Crystal record: SrAgTeI (P4/nmm)

SrAgTeI was modelled from SrAgTeCl (P4/nmm; itself a constructed crystal) by replacing Cl by I.

Structure relaxed by HSE06 in the program VASP. Relaxed separately: r2SCAN (VASP) and the machine-learned potential PET-OMat-S.

Computing times, on virtual CPUs of a shared Intel Xeon server
Method | k-points | One run
HSE06 (VASP) | 3×3×2 | 5.7 min on 2 CPUs
r2SCAN (VASP) | 5×5×3 | 2.8 min on 1 CPU
LMBJ (VASP) | 5×5×3 | 2.3 min on 1 CPU
TPSS (VASP) | 5×5×3 | 3.1 min on 1 CPU
r2SCAN0 (VASP) | 3×3×2 | 1.8 min on 4 CPUs
PET-OMat-S | n/a | under 1 s on 1 CPU
One run is the wall time to compute the 8-atom cell from scratch, at fixed geometry with those k-points, plus any analysis of its bands, orbitals and charges, which differs between methods. Semilocal runs correct the energies, forces and stresses of HSE06 (VASP) for a coarse k-mesh, and a single run's time leaves them out.

The cell's proportions changed by 28% as it relaxed. A machine-learned potential finds that this structure, once disturbed, distorts and gains at least 96 meV per atom. Spin-orbit coupling is left out of the properties listed below, though the crystal holds I and Te. The formation energy's elemental references include the I2 molecule. The HSE06 k-mesh is coarse, which can put its gap about 0.05 eV off.

The crystal is tetragonal, P4/nmm (No. 129, origin choice 1), with a = 5.438 Å, c = 8.787 Å. Its sites are I 2b (0, 0, 1/2); Sr 2c (1/2, 0, 0.276); Ag 2a (0, 0, 0); Te 2c (0, 1/2, 0.122).

Property | HSE06 | r2SCAN | PET-OMat-S
Band gap (eV) | 1.03 | 0.47 | n/a
Formation energy (eV/atom) | −1.136 | −1.178 | −1.015
Volume per atom (Å³) | 32.48 | 32.52 | 32.65
Harmonic-mean electron mass (m_e) | 0.260 | 0.259 | n/a
Harmonic-mean hole mass (m_e) | 1.18 | 1.12 | n/a
Highest TO phonon at Γ (cm⁻¹) | n/a | n/a | 121

In HSE06 the conduction edge is mainly Ag s. r2SCAN0 typically makes a semiconductor's gap 0.7 eV too wide. The hybrid r2SCAN0 in the program VASP disagrees on the band gap, giving 1.86 eV. PBEsol+D3(BJ) in the program GPAW disagrees on the volume per atom, giving 28.09 Å³.

At 0 K, PBEsol in the program VASP finds a vibration that is very soft or unstable, though local-orbital PBEsol+D3(BJ) in the program SIESTA finds no imaginary vibration at the zone centre.